Relaxed point defects in MgCdS2 (P-4m2)

Each is one defect in a periodic cell, named by the atoms that it adds and removes. Nearby atoms may have rearranged, and its site needn't be the most stable one. Unless it was free, the lattice is the bulk crystal's, which may come from another functional.

F in place of one S atom (Cd12FMg12S23, atomic moments summing to 0.4 μB), relaxed in r2SCAN:
48
Lattice="-4.0867 -8.1734 -5.7434 4.0867 -8.1734 5.7434 -8.1734 4.0867 5.7434" pbc="T T T"
Cd -2.063 -10.202 -2.897
Cd -5.824 -6.108 -2.751
Cd -2.333 -6.115 -2.749
S -2.044 -12.266 -1.404
S -6.106 -8.199 -1.312
S -2.037 -8.211 -1.316
S -6.133 -4.038 -1.276
S -2.053 -4.026 -1.302
Mg -4.029 -12.288 0.023
Mg -8.172 -8.176 0.006
Mg -4.07 -8.194 0.038
Mg -8.205 -4.054 0.048
Mg 0.009 -4.014 0.022
Mg -4.087 -4.05 0.059
F -0.001 -14.311 0.404
S 0.032 -10.373 1.318
S -0.012 -6.132 1.31
S -0.014 -1.888 1.317
S -4.033 -10.24 1.372
S -8.172 -6.127 1.356
S -4.075 -6.13 1.368
S -4.136 -2.018 1.423
S -8.378 -2.034 1.45
Cd -6.092 -10.222 2.85
Cd -1.983 -10.219 2.884
Cd -6.13 -6.132 2.877
Cd -2.026 -6.142 2.883
Cd -6.245 -2.042 2.888
Cd -2.039 -2.038 2.873
S 2.024 -8.179 4.344
S -6.102 -12.263 4.365
S -6.09 -8.186 4.375
S -2.012 -8.179 4.424
S -6.117 -4.095 4.405
S -1.987 -4.092 4.395
S -6.131 0.015 4.396
Mg -8.174 -12.085 5.643
Mg -8.163 -8.361 5.654
Mg -4.047 -4.09 5.731
Mg -4.078 -8.201 5.772
Mg 0.041 -8.16 5.784
Mg -8.154 -4.159 5.766
S -4.005 -6.134 7.096
S -4.069 -2.051 7.096
S 0.231 -6.131 7.174
Cd -6.085 -6.143 8.574
Cd -1.918 -6.133 8.589
Cd -6.148 -2.05 8.572

F in place of one S atom (Cd24FMg24S47, charge +1), loosely relaxed in r2SCAN:
96
Lattice="8.1734 0 -11.4868 4.0867 12.2601 -5.7434 8.1734 4.0867 11.4868" pbc="T T T"
Cd 10.196 6.115 -14.318
S 10.207 8.168 -12.814
S 10.224 12.199 -12.801
S 14.308 12.212 -12.793
Mg 8.165 8.076 -11.455
Mg 12.259 8.185 -11.475
Mg 8.154 12.189 -11.433
Mg 12.262 12.266 -11.425
F 8.171 2.045 -10.797
S 8.173 5.958 -10.151
S 12.26 6.137 -10.13
S 8.156 10.144 -10.102
S 12.253 10.216 -10.108
S 16.355 14.311 -10.119
Cd 10.207 6.16 -8.645
Cd 6.111 10.232 -8.579
Cd 10.207 10.214 -8.596
Cd 14.297 10.214 -8.587
Cd 14.318 14.305 -8.585
Cd 10.656 2.039 -8.285
S 6.133 4.145 -7.056
S 10.213 4.133 -7.06
S 6.121 8.181 -7.072
S 10.208 8.162 -7.091
S 14.304 8.17 -7.076
S 6.13 12.295 -7.083
S 10.21 12.26 -7.083
S 14.301 12.258 -7.078
Mg 8.173 4.083 -5.682
Mg 12.282 4.118 -5.689
Mg 4.071 4.15 -5.681
Mg 8.172 8.167 -5.732
Mg 12.254 8.183 -5.736
Mg 4.081 8.269 -5.711
Mg 8.169 12.234 -5.744
Mg 16.342 12.249 -5.728
Mg 12.259 12.25 -5.728
S 4.107 2.038 -4.419
S 8.175 2.045 -4.356
S 8.161 6.135 -4.364
S 4.067 6.202 -4.358
S 12.244 6.156 -4.369
S 8.177 10.212 -4.383
S 12.264 10.213 -4.368
S 16.351 10.207 -4.374
S 4.087 10.391 -4.413
S 12.281 14.3 -4.382
S 16.348 14.294 -4.377
Cd 2.072 2.041 -2.905
Cd 6.113 2.044 -2.851
Cd 14.293 6.141 -2.884
Cd 6.12 10.196 -2.904
Cd 10.22 10.217 -2.856
Cd 14.314 10.195 -2.852
Cd 10.268 14.303 -2.863
Cd 18.402 14.255 -2.894
Cd 6.117 6.144 -2.846
Cd 10.205 6.142 -2.844
Cd 14.317 14.28 -2.842
S 2.041 4.049 -1.34
S 6.122 4.091 -1.342
S 10.219 4.095 -1.334
S 14.309 4.121 -1.335
S 14.309 8.149 -1.329
S 6.124 8.197 -1.342
S 10.216 8.183 -1.328
S 14.304 12.235 -1.327
S 10.204 12.265 -1.34
Mg 4.08 4.112 -0.002
Mg 8.17 4.085 0.009
Mg 12.266 4.059 -0.001
Mg 16.348 4.323 -0.008
Mg 16.348 7.941 -0.004
Mg 8.168 8.184 0.016
Mg 12.264 8.204 0.005
Mg 12.254 12.268 0.015
Mg 8.202 12.228 0.071
S 4.092 2.044 1.342
S 12.252 6.129 1.347
S 8.154 6.132 1.36
S 8.183 10.198 1.407
S 12.253 10.228 1.374
S 12.264 14.313 1.366
Cd 6.118 6.138 2.892
Cd 10.171 6.128 2.885
Cd 10.229 10.229 2.923
Cd 14.313 10.262 2.851
Cd 10.236 14.328 2.897
Cd 13.834 6.129 3.231
S 6.121 4.086 4.399
S 10.23 4.081 4.401
S 10.235 8.167 4.412
S 10.22 12.288 4.42
Mg 8.175 4.09 5.75
Mg 8.176 8.17 5.755
S 8.176 6.129 7.103

F in place of one S atom (Cd24FMg24S47, charge -1), relaxed in r2SCAN:
96
Lattice="8.1734 0 -11.4868 4.0867 12.2601 -5.7434 8.1734 4.0867 11.4868" pbc="T T T"
Cd 10.223 10.272 -14.348
S 10.231 8.184 -12.855
S 10.224 12.272 -12.818
S 14.295 12.267 -12.819
Mg 8.188 8.091 -11.496
Mg 12.263 8.174 -11.475
Mg 8.188 12.243 -11.503
Mg 12.261 12.244 -11.476
S 8.189 5.991 -10.194
S 8.187 10.166 -10.168
S 12.281 6.126 -10.127
S 12.254 10.207 -10.094
S 16.332 14.291 -10.143
Cd 6.774 2.05 -8.672
Cd 9.564 2.055 -8.666
Cd 6.17 6.065 -8.612
Cd 10.21 6.072 -8.62
Cd 10.193 10.226 -8.596
Cd 14.31 10.22 -8.601
S 6.17 12.21 -7.154
S 6.137 4.079 -7.064
S 10.214 4.085 -7.07
S 6.138 8.147 -7.111
S 10.196 8.154 -7.116
S 14.308 8.164 -7.094
S 10.175 12.276 -7.073
S 14.286 12.271 -7.08
Mg 12.246 4.082 -5.755
Mg 12.242 8.158 -5.763
Mg 16.348 12.268 -5.751
Mg 4.107 4.093 -5.744
Mg 8.175 4.122 -5.729
Mg 4.101 8.234 -5.74
Mg 8.168 8.172 -5.733
Mg 8.129 12.296 -5.691
Mg 12.227 12.279 -5.735
S 4.094 2.034 -4.395
S 8.175 2.053 -4.369
S 12.25 6.128 -4.391
S 4.1 6.166 -4.403
S 8.163 10.213 -4.376
S 12.229 10.212 -4.417
S 16.35 10.208 -4.419
S 4.074 10.338 -4.444
S 12.17 14.303 -4.351
S 16.332 14.297 -4.38
S 8.17 6.15 -4.336
Cd 2.056 2.032 -2.866
Cd 6.129 2.054 -2.867
Cd 10.219 2.064 -2.858
Cd 14.299 6.119 -2.872
Cd 10.206 10.194 -2.856
Cd 14.289 10.227 -2.922
Cd 6.093 10.273 -2.87
Cd 14.263 14.3 -2.881
Cd 6.112 6.134 -2.837
Cd 10.229 6.128 -2.843
S 14.259 4.034 -1.415
S 2.086 4.113 -1.402
S 14.277 8.198 -1.413
S 14.312 12.245 -1.371
S 10.202 12.256 -1.365
S 6.117 4.084 -1.313
S 10.232 4.093 -1.305
S 6.133 8.199 -1.346
S 10.248 8.163 -1.31
Mg 16.342 4.217 -0.145
Mg 16.353 7.998 -0.119
Mg 4.056 4.044 0.046
Mg 8.172 4.086 0.032
Mg 12.3 4.113 0.044
F 16.332 6.106 -0.048
Mg 12.314 8.127 0.04
Mg 8.183 8.166 0.015
Mg 8.151 12.246 -0.013
Mg 12.259 12.233 -0.028
S 12.271 14.28 1.32
S 3.805 2.043 1.438
S 8.263 6.13 1.389
S 12.549 6.122 1.432
S 8.184 10.212 1.374
S 12.283 10.206 1.354
Cd 5.93 2.036 2.837
Cd 10.421 6.119 2.826
Cd 10.216 14.257 2.825
Cd 14.322 14.254 2.836
Cd 6.173 6.122 2.861
Cd 10.247 10.194 2.878
S 6.122 4.074 4.375
S 10.225 4.086 4.372
S 10.238 8.149 4.382
S 10.227 12.251 4.39
Mg 8.175 4.077 5.717
Mg 8.19 8.145 5.731
S 8.177 6.109 7.095
Cd 10.225 10.241 8.592

F in place of one S atom (Cd12FMg12S23, charge +1), relaxed in HSE06:
48
Lattice="-4.0867 -8.1734 -5.7434 4.0867 -8.1734 5.7434 -8.1734 4.0867 5.7434" pbc="T T T"
Cd -6.567 -6.121 -2.57
S -2.037 -12.282 -1.394
S -6.12 -8.199 -1.338
S -2.019 -8.228 -1.311
S -6.126 -4.047 -1.324
S -2.024 -4.02 -1.298
Mg -4.068 -12.239 -0.043
Mg -4.078 -8.154 0.029
Mg -8.186 -4.07 0.043
Mg -4.084 -4.103 0.043
Mg 0.039 -8.286 0.06
F -0.01 -14.309 0.613
S 0.019 -10.405 1.328
S -4.061 -10.219 1.324
S -8.148 -6.136 1.34
S -0.007 -6.13 1.281
S 0.027 -1.858 1.328
S -4.087 -6.133 1.372
S -8.154 -2.015 1.371
S -4.072 -2.039 1.35
Cd -6.094 -10.221 2.836
Cd -2.023 -10.206 2.827
Cd -10.196 -6.148 2.839
Cd -2.012 -2.047 2.829
Cd -6.133 -6.148 2.896
Cd -2.012 -6.131 2.851
Cd -6.068 -2.041 2.9
Cd -9.735 -2.033 3.257
S -6.1 -12.241 4.386
S -6.114 -8.21 4.384
S -2.021 -8.183 4.362
S 2.045 -8.163 4.36
S -6.132 -4.094 4.395
S -2.019 -4.078 4.351
S -6.117 0.022 4.395
Mg -8.165 -12.039 5.685
Mg -8.168 -8.403 5.689
Mg -4.068 -8.155 5.711
Mg 0.014 -8.196 5.714
Mg -4.061 -4.084 5.71
Mg -4.09 -0.038 5.781
Mg -8.13 0.113 5.802
S -4.081 -6.126 7.068
S -0.009 -6.127 7.063
S -4.075 -2.074 7.1
Cd -6.117 -6.112 8.578
Cd -2.091 -6.112 8.613
Cd -6.158 -2.053 8.562

F in place of one S atom (Cd12FMg12S23, atomic moments summing to 0.4 μB), relaxed in HSE06:
48
Lattice="-4.0867 -8.1734 -5.7434 4.0867 -8.1734 5.7434 -8.1734 4.0867 5.7434" pbc="T T T"
Cd -2.069 -10.198 -2.903
Cd -5.846 -6.107 -2.732
Cd -2.309 -6.114 -2.731
S -2.044 -12.262 -1.41
S -6.099 -8.206 -1.306
S -2.041 -8.217 -1.312
S -6.127 -4.029 -1.271
S -2.059 -4.019 -1.297
Mg -4.026 -12.288 0.021
Mg -8.172 -8.171 0.002
Mg -4.068 -8.197 0.047
Mg -8.204 -4.06 0.046
Mg 0.007 -4.017 0.02
Mg -4.088 -4.045 0.069
F -0.001 -14.311 0.41
S 0.03 -10.376 1.307
S -0.015 -6.131 1.313
S -0.021 -1.886 1.306
S -4.031 -10.244 1.373
S -8.173 -6.128 1.359
S -4.072 -6.128 1.368
S -8.374 -2.036 1.439
S -4.144 -2.016 1.431
Cd -6.093 -10.221 2.847
Cd -1.979 -10.218 2.882
Cd -6.127 -6.127 2.875
Cd -2.026 -6.144 2.887
Cd -6.255 -2.043 2.893
Cd -2.039 -2.04 2.872
S 2.021 -8.184 4.339
S -6.098 -12.263 4.361
S -6.087 -8.183 4.371
S -2.011 -8.182 4.429
S -6.119 -4.096 4.408
S -1.988 -4.092 4.399
S -6.132 0.015 4.398
Mg -8.174 -12.084 5.631
Mg -8.162 -8.363 5.642
Mg -4.049 -4.092 5.733
Mg -4.078 -8.198 5.772
Mg 0.042 -8.165 5.786
Mg -8.156 -4.156 5.766
S -3.999 -6.134 7.099
S -4.068 -2.048 7.088
S 0.231 -6.132 7.166
Cd -6.087 -6.146 8.568
Cd -1.91 -6.137 8.591
Cd -6.147 -2.051 8.568

F in place of one S atom (Cd12FMg12S23, charge -1), relaxed in HSE06:
48
Lattice="-4.0867 -8.1734 -5.7434 4.0867 -8.1734 5.7434 -8.1734 4.0867 5.7434" pbc="T T T"
Cd -2.089 -10.122 -2.87
Cd -5.504 -6.104 -2.853
Cd -2.678 -6.1 -2.855
S -2.072 -12.219 -1.418
S -6.119 -8.169 -1.274
S -2.024 -8.159 -1.293
S -2.036 -4.056 -1.275
S -6.143 -4.059 -1.244
Mg -8.168 -8.167 0.026
Mg -4.065 -8.196 0.04
Mg 0.008 -8.23 0.034
Mg 0 -4.019 0.038
Mg -4.02 -12.299 0.055
Mg -8.198 -4.036 0.069
Mg -4.083 -4.027 0.057
S 0.029 -10.372 1.309
S -0.038 -1.887 1.326
S -4.026 -10.24 1.397
S -8.189 -6.117 1.385
S -4.063 -6.117 1.382
S 0 -6.129 1.351
S -8.437 -2.03 1.474
S -4.159 -2.015 1.463
Cd -1.968 -10.269 2.919
Cd -6.086 -10.228 2.887
Cd -6.124 -6.104 2.869
Cd -2.026 -6.143 2.907
Cd 2.036 -6.135 2.881
Cd -6.314 -2.036 2.89
Cd -2.054 -1.992 2.922
S -6.072 -12.306 4.348
S 1.991 -8.235 4.313
S -6.062 -8.154 4.364
S -2.005 -8.19 4.439
S -6.115 -4.084 4.425
S -1.988 -4.088 4.421
S -6.131 0.01 4.417
Mg -8.181 -12.134 5.58
Mg -8.165 -8.346 5.616
F -8.188 -10.241 5.717
Mg -4.072 -8.222 5.794
Mg 0.05 -8.165 5.807
Mg -4.047 -4.093 5.761
S -3.976 -6.147 7.115
S -4.068 -2.05 7.126
S 0.301 -6.143 7.181
Cd -6.084 -6.224 8.575
Cd -1.837 -6.167 8.574

Tl in place of one Mg atom (Cd12Mg11S24Tl, charge +1), loosely relaxed in r2SCAN:
48
Lattice="-4.0867 -8.1734 -5.7434 4.0867 -8.1734 5.7434 -8.1734 4.0867 5.7434" pbc="T T T"
Cd -6.181 -6.13 -2.822
S -2.042 -12.278 -1.354
S -6.127 -8.176 -1.346
S -2.039 -8.172 -1.347
S -6.127 -4.076 -1.35
S -2.045 -4.07 -1.347
Mg -4.081 -8.171 0.003
Mg -8.137 -4.082 0.032
Mg -4.088 -4.091 0.008
S -4.073 -10.221 1.337
S -0.016 -10.22 1.342
S -4.091 -6.131 1.348
S -0.018 -6.127 1.343
S 0.004 -14.259 1.412
S -8.176 -6.13 1.35
S -0.002 -2.088 1.415
S -8.175 -2.035 1.352
S -4.084 -2.043 1.351
Cd -6.123 -10.151 2.811
Cd -2.049 -10.213 2.871
Cd -10.157 -6.128 2.914
Cd -6.123 -6.123 2.868
Cd -2.058 -6.135 2.866
Cd -2.106 -2.053 2.922
Cd -10.156 -2.043 2.917
Cd -6.128 -2.047 2.873
S -6.072 -12.256 4.323
S 1.996 -8.176 4.32
S -6.134 -8.176 4.385
S -2.043 -8.175 4.384
S -6.133 -4.086 4.386
S -2.042 -4.104 4.395
S -6.13 0.007 4.388
Mg -4.086 -8.177 5.726
Mg -8.172 -8.148 5.715
Mg -8.165 -4.086 5.745
Mg -4.091 -4.092 5.731
Mg -0.002 -4.088 5.738
Mg -8.172 -0.024 5.717
Mg -4.088 0.004 5.74
Mg -0.032 -8.181 5.758
S -4.087 -6.134 7.082
S 0.02 -6.136 7.084
S -4.088 -2.047 7.08
Cd -6.136 -6.188 8.554
Cd -2.041 -6.186 8.561
Cd -6.135 -1.989 8.552
Tl -4.083 -4.088 11.474

Tl in place of one Mg atom (Cd12Mg11S24Tl, charge -1), relaxed in r2SCAN:
48
Lattice="-4.0867 -8.1734 -5.7434 4.0867 -8.1734 5.7434 -8.1734 4.0867 5.7434" pbc="T T T"
Cd -2.004 -10.238 -2.804
Cd -6.175 -6.052 -2.825
Cd -2.014 -6.053 -2.813
S -2.026 -8.138 -1.38
S -2.028 -12.317 -1.346
S -6.148 -8.126 -1.33
S -6.006 -4.014 -1.3
S -1.977 -4.005 -1.314
Mg -0.012 -12.241 -0.009
Mg -8.18 -8.135 0.015
Mg -4.065 -8.113 -0.048
Mg -8.044 -4.047 0.011
Mg -3.994 -4.04 0.038
S -4.034 -10.172 1.234
S -0.064 -10.191 1.261
S -0.061 -6.136 1.289
S -8.166 -6.095 1.366
S -4.067 -6.104 1.353
S -8.17 -2.023 1.384
S -4.082 -2.02 1.41
S 0.006 -14.005 1.585
S -0.005 -2.305 1.621
Cd 1.954 -10.253 2.793
Cd -6.072 -10.171 2.76
Cd -2.055 -10.222 2.841
Cd 1.977 -6.104 2.804
Cd -6.112 -6.114 2.857
Cd -2.024 -6.136 2.888
Cd -6.132 -2.017 2.897
Cd -2.071 -2.056 2.978
S -5.615 -12.235 4.057
S 1.572 -8.183 4.091
S -6.169 -8.173 4.345
S -2.19 -8.189 4.371
S -6.123 -4.08 4.39
S -6.121 0.035 4.395
S -2.077 -4.135 4.462
Mg -4.175 -8.182 5.746
Mg -0.145 -8.214 5.709
Mg -8.18 -4.071 5.715
Mg 0.015 -4.111 5.736
Mg -4.114 -4.098 5.786
Mg -8.144 0.011 5.776
S 0.047 -6.183 7.033
S -4.114 -6.152 7.108
S -4.104 -2.022 7.085
Cd -2.001 -6.148 8.537
Tl -4.068 -4.077 11.316

Tl in place of one Mg atom (Cd24Mg23S48Tl, atomic moments summing to 0.7 μB), relaxed in r2SCAN:
96
Lattice="8.1734 0 -11.4868 4.0867 12.2601 -5.7434 8.1734 4.0867 11.4868" pbc="T T T"
Cd 10.175 10.185 -14.3
S 10.217 8.131 -12.81
S 10.22 12.256 -12.839
S 14.298 12.25 -12.843
Mg 12.266 8.162 -11.469
Mg 8.18 12.258 -11.49
Mg 12.261 12.259 -11.483
S 8.208 10.207 -10.171
S 16.311 14.279 -10.177
S 12.252 6.119 -10.118
S 8.168 6.163 -10.12
S 12.269 10.216 -10.134
S 8.173 2.243 -9.985
Cd 10.256 2.069 -8.558
Cd 10.208 6.141 -8.607
Cd 10.22 10.232 -8.62
Cd 14.308 10.22 -8.616
Cd 14.299 14.3 -8.621
S 6.382 12.257 -7.267
S 6.125 4.117 -7.075
S 10.222 4.12 -7.065
S 6.124 8.176 -7.1
S 10.196 8.194 -7.104
S 14.298 8.177 -7.098
S 10.291 12.266 -7.1
S 14.334 12.261 -7.098
Mg 12.242 8.192 -5.767
Mg 8.17 4.101 -5.731
Mg 12.263 4.095 -5.734
Mg 4.089 8.097 -5.748
Mg 8.164 8.181 -5.74
Mg 8.266 12.259 -5.733
Mg 12.307 12.264 -5.731
Mg 16.368 12.26 -5.742
S 4.122 2.048 -4.424
S 8.172 2.047 -4.397
S 4.082 6.084 -4.373
S 8.154 6.144 -4.38
S 12.22 6.159 -4.422
S 8.178 10.219 -4.38
S 12.267 10.216 -4.391
S 16.353 10.213 -4.397
S 12.257 14.299 -4.372
S 16.344 14.297 -4.378
S 4.085 9.991 -4.234
Cd 6.135 2.048 -2.87
Cd 2.042 6.12 -2.869
Cd 6.122 6.127 -2.855
Cd 10.203 6.124 -2.871
Cd 14.271 6.173 -2.932
Cd 10.227 10.199 -2.871
Cd 14.311 10.207 -2.88
Cd 10.216 14.297 -2.855
Cd 14.3 14.297 -2.859
Cd 6.172 10.179 -2.818
S 14.055 4.078 -1.53
S 2.035 4.075 -1.352
S 10.15 4.081 -1.361
S 14.309 8.167 -1.358
S 10.214 12.243 -1.354
S 14.305 12.245 -1.358
S 6.102 4.078 -1.342
S 6.154 8.139 -1.303
S 10.226 8.163 -1.347
Mg 4.068 4.078 0.013
Mg 8.135 4.076 0.013
Mg 12.173 4.074 0.007
Mg 8.198 8.148 0.027
Mg 12.27 8.157 -0.001
Mg 16.345 8.232 -0.004
Mg 8.165 12.231 -0.014
Mg 12.26 12.241 -0.012
Mg 16.346 12.253 -0.007
S 12.262 10.204 1.346
S 12.262 14.285 1.341
S 4.089 2.036 1.367
S 8.172 6.108 1.377
S 12.257 6.117 1.359
S 8.18 10.203 1.355
Cd 10.186 14.244 2.805
Cd 14.332 14.254 2.813
Cd 6.124 6.127 2.881
Cd 10.22 6.121 2.879
Cd 14.264 6.15 2.921
Cd 10.223 10.208 2.867
Cd 14.3 10.217 2.871
S 6.132 4.083 4.401
S 10.222 4.08 4.398
S 10.215 8.17 4.388
S 10.229 12.251 4.381
Mg 8.177 4.078 5.743
Mg 8.17 8.172 5.734
Mg 12.258 8.169 5.734
Tl 12.264 16.331 5.709
S 8.172 6.128 7.087
Cd 10.245 6.173 8.556

Cu in place of one Cd atom (Cd23CuMg24S48, charge -1), relaxed in r2SCAN:
96
Lattice="8.1734 0 -11.4868 4.0867 12.2601 -5.7434 8.1734 4.0867 11.4868" pbc="T T T"
Cd 10.224 10.233 -14.358
S 14.301 12.419 -12.942
S 10.217 8.182 -12.843
S 10.216 12.273 -12.842
Mg 12.314 12.293 -11.552
Mg 8.178 8.166 -11.481
Mg 12.267 8.177 -11.488
Mg 8.202 0.054 -11.419
Mg 8.202 4.03 -11.422
S 12.255 10.243 -10.157
S 8.178 6.129 -10.134
S 12.251 6.137 -10.137
S 8.171 10.219 -10.137
S 16.352 14.303 -10.13
S 8.33 2.043 -10.036
Cd 6.239 2.047 -8.657
Cu 10.213 2.042 -8.622
Cd 10.216 6.027 -8.575
Cd 6.137 6.121 -8.618
Cd 6.13 10.226 -8.608
Cd 10.22 10.218 -8.613
Cd 14.294 10.222 -8.638
S 10.217 3.93 -7.197
S 6.13 4.081 -7.099
S 6.129 8.17 -7.1
S 10.217 8.153 -7.115
S 14.304 8.179 -7.11
S 6.129 12.262 -7.094
S 10.193 12.258 -7.079
S 14.294 12.258 -7.097
Mg 4.092 4.086 -5.752
Mg 8.228 4.057 -5.808
Mg 12.206 4.055 -5.811
Mg 12.255 8.159 -5.754
Mg 4.095 0.005 -5.749
Mg 4.089 8.181 -5.738
Mg 8.18 8.168 -5.744
Mg 8.147 12.309 -5.679
Mg 12.247 12.256 -5.738
Mg 16.341 12.26 -5.745
S 4.08 2.046 -4.389
S 8.163 2.044 -4.384
S 4.086 6.128 -4.392
S 8.175 6.103 -4.41
S 12.26 6.103 -4.412
S 4.091 10.216 -4.388
S 8.164 10.208 -4.392
S 12.266 10.201 -4.387
S 16.346 10.216 -4.391
S 12.231 14.3 -4.382
S 16.337 14.302 -4.387
Cd 2.039 2.045 -2.861
Cd 6.129 2.043 -2.861
Cd 10.214 2.044 -2.884
Cd 2.046 6.126 -2.862
Cd 6.137 6.126 -2.868
Cd 10.217 6.121 -2.89
Cd 14.295 6.118 -2.873
Cd 10.203 10.223 -2.876
Cd 14.307 10.198 -2.856
Cd 14.281 14.303 -2.876
Cd 6.13 10.319 -2.83
S 2.043 4.089 -1.352
S 6.131 8.192 -1.373
S 10.226 8.164 -1.362
S 10.214 12.267 -1.362
S 14.304 12.259 -1.352
S 6.108 4.086 -1.334
S 10.217 4.085 -1.35
S 14.327 4.093 -1.328
S 14.328 8.154 -1.337
Mg 8.117 12.291 -0.07
Mg 8.165 4.081 0.002
Mg 12.268 4.091 0.004
Mg 8.171 8.179 -0.015
Mg 12.271 8.163 -0.001
Mg 12.248 12.262 -0.009
Mg 4.061 4.034 0.065
S 8.161 10.238 1.322
S 12.258 10.216 1.347
S 3.925 2.042 1.447
S 8.178 6.136 1.351
S 12.289 6.128 1.364
S 12.26 14.303 1.353
Cd 6.019 2.043 2.824
Cd 10.199 10.229 2.85
Cd 6.118 6.118 2.864
Cd 10.234 6.132 2.862
Cd 10.214 14.321 2.878
S 6.129 4.079 4.382
S 10.215 4.089 4.39
S 10.213 8.183 4.38
S 10.215 12.261 4.391
Mg 8.162 4.083 5.734
Mg 8.171 8.173 5.737
S 8.171 6.129 7.091

Cu in place of one Cd atom (Cd23CuMg24S48, charge +1, atomic moments summing to 1.5 μB), relaxed in r2SCAN:
96
Lattice="8.1734 0 -11.4868 4.0867 12.2601 -5.7434 8.1734 4.0867 11.4868" pbc="T T T"
S 14.307 12.482 -12.956
S 10.235 12.261 -12.86
S 10.217 8.168 -12.844
Mg 8.204 4.071 -11.487
Mg 8.175 8.164 -11.49
Mg 12.256 8.189 -11.49
Mg 12.263 12.311 -11.501
S 12.269 10.254 -10.154
S 8.388 2.022 -10.052
S 8.172 6.107 -10.128
S 12.266 6.128 -10.129
S 8.186 10.214 -10.143
S 16.35 14.309 -10.095
Cd 6.209 2.045 -8.615
Cu 10.184 2.065 -8.617
Cd 10.217 6.056 -8.626
Cd 10.218 10.21 -8.614
Cd 14.3 10.228 -8.611
Cd 14.302 14.305 -8.58
S 10.237 3.878 -7.184
S 6.156 4.088 -7.116
S 10.216 8.116 -7.119
S 6.13 8.181 -7.101
S 14.304 8.181 -7.104
S 6.122 12.264 -7.131
S 10.18 12.257 -7.073
S 14.281 12.258 -7.077
Mg 8.185 4.048 -5.751
Mg 12.262 8.153 -5.752
Mg 4.112 12.258 -5.754
Mg 12.263 4.048 -5.744
Mg 4.089 8.178 -5.743
Mg 8.171 8.159 -5.745
Mg 12.236 12.245 -5.727
Mg 8.116 12.255 -5.735
Mg 16.336 12.255 -5.738
S 4.093 2.046 -4.409
S 8.169 2.047 -4.357
S 4.098 6.13 -4.392
S 8.181 6.098 -4.402
S 12.24 6.101 -4.411
S 4.075 10.233 -4.383
S 8.17 10.213 -4.385
S 12.262 10.19 -4.386
S 16.341 10.208 -4.393
S 12.175 14.298 -4.375
S 16.311 14.3 -4.386
Cd 6.107 2.044 -2.859
Cd 6.129 6.135 -2.866
Cd 10.217 6.117 -2.866
Cd 14.293 6.121 -2.892
Cd 10.223 10.198 -2.869
Cd 14.311 10.2 -2.862
Cd 6.122 10.287 -2.884
Cd 14.258 14.294 -2.875
Cd 18.361 14.293 -2.881
S 2.037 4.081 -1.383
S 6.13 8.226 -1.37
S 10.199 12.255 -1.364
S 14.297 12.251 -1.353
S 6.092 4.086 -1.324
S 10.206 4.09 -1.326
S 14.315 4.106 -1.334
S 14.325 8.144 -1.341
S 10.227 8.16 -1.348
Mg 4.029 4.085 0.014
Mg 8.153 4.089 0.014
Mg 12.265 4.084 0.009
Mg 8.177 8.188 -0.005
Mg 12.274 8.172 0.001
Mg 8.166 12.314 -0.01
Mg 12.253 12.263 -0.004
S 12.247 10.218 1.345
S 8.146 10.254 1.32
S 12.253 14.306 1.348
S 8.194 6.143 1.351
S 12.33 6.131 1.364
S 3.857 2.036 1.464
Cd 14.307 14.298 2.849
Cd 6.038 2.04 2.887
Cd 6.151 6.141 2.871
Cd 10.251 6.135 2.866
Cd 10.196 10.237 2.855
Cd 14.287 10.232 2.864
Cd 10.236 14.313 2.897
S 6.117 4.088 4.379
S 10.219 4.085 4.374
S 10.223 8.188 4.369
S 10.211 12.264 4.399
Mg 8.175 4.082 5.728
Mg 12.266 4.086 5.728
Mg 8.18 8.174 5.73
Mg 12.268 8.179 5.727
S 8.159 6.127 7.076
Cd 10.209 6.131 8.575
Cd 10.216 10.225 8.597
